Relaxed crystal structures

CrReO4 (C2/m), relaxed in PBE:
{"group": "C2/m", "cell": {"a": 9.336, "b": 5.663, "c": 4.716, "beta": 91.77}, "sites": [["Cr", "4i", 0.239, 0, 0.5049], ["Re", "4g", 0, 0.277, 0], ["O", "4i", 0.0949, 0, 0.8124], ["O", "4i", 0.3814, 0, 0.2148], ["O", "8j", 0.1449, 0.2604, 0.2996]]}

CrTaO4 (Cmmm), relaxed in PBE:
{"group": "Cmmm", "cell": {"a": 6.513, "b": 6.636, "c": 3.072}, "sites": [["Cr", "2a", 0, 0, 0], ["Ta", "2c", 0.5, 0, 0.5], ["O", "4h", 0.1956, 0, 0.5], ["O", "4i", 0, 0.3046, 0]]}

Cr2O3 (R-3c), relaxed in PBE:
{"group": "R-3c", "cell": {"a": 4.937, "c": 13.808}, "sites": [["Cr", "12c", 0, 0, 0.3453], ["O", "18e", 0.3115, 0, 0.25]]}

CrB3O6 (Ibam), relaxed in PBE:
{"group": "Ibam", "cell": {"a": 9.394, "b": 4.369, "c": 8.104}, "sites": [["Cr", "4d", 0.5, 0, 0], ["B", "4a", 0, 0, 0.25], ["B", "8j", 0.1756, 0.073, 0], ["O", "16k", 0.0911, 0.1946, 0.1445], ["O", "8j", 0.3141, 0.2369, 0]]}

Al3CrO6 (R3), relaxed in PBE:
{"group": "R3", "cell": {"a": 4.866, "c": 13.251}, "sites": [["Cr", "3a", 0, 0, 0.35], ["Al", "3a", 0, 0, 0.148], ["Al", "3a", 0, 0, 0.6497], ["Al", "3a", 0, 0, 0.8521], ["O", "9b", 0.3096, -0.0038, 0.2491], ["O", "9b", 0.6937, -0.0131, 0.7517]]}

CrB3O6 (Fdd2), relaxed in PBE:
{"group": "Fdd2", "cell": {"a": 6.192, "b": 5.896, "c": 18.884}, "sites": [["Cr", "8a", 0, 0, 0.536], ["B", "8a", 0, 0, 0.0081], ["B", "8a", 0, 0, 0.3451], ["B", "8a", 0, 0, 0.6761], ["O", "16b", 0.1964, -0.049, 0.0501], ["O", "16b", 0.4569, -0.1919, 0.1276], ["O", "16b", 0.6981, -0.0339, 0.2197]]}

CrBO3 (C2/c), relaxed in PBE:
{"group": "C2/c", "cell": {"a": 8.773, "b": 8.261, "c": 4.571, "beta": 100.09}, "sites": [["Cr", "4e", 0, 0.8959, 0.25], ["Cr", "4e", 0, 0.2796, 0.25], ["B", "8f", 0.3067, 0.0807, 0.2015], ["O", "8f", 0.1285, 0.0902, 0.1481], ["O", "8f", 0.3728, 0.2235, 0.3546], ["O", "8f", 0.3533, 0.0616, 0.9006]]}
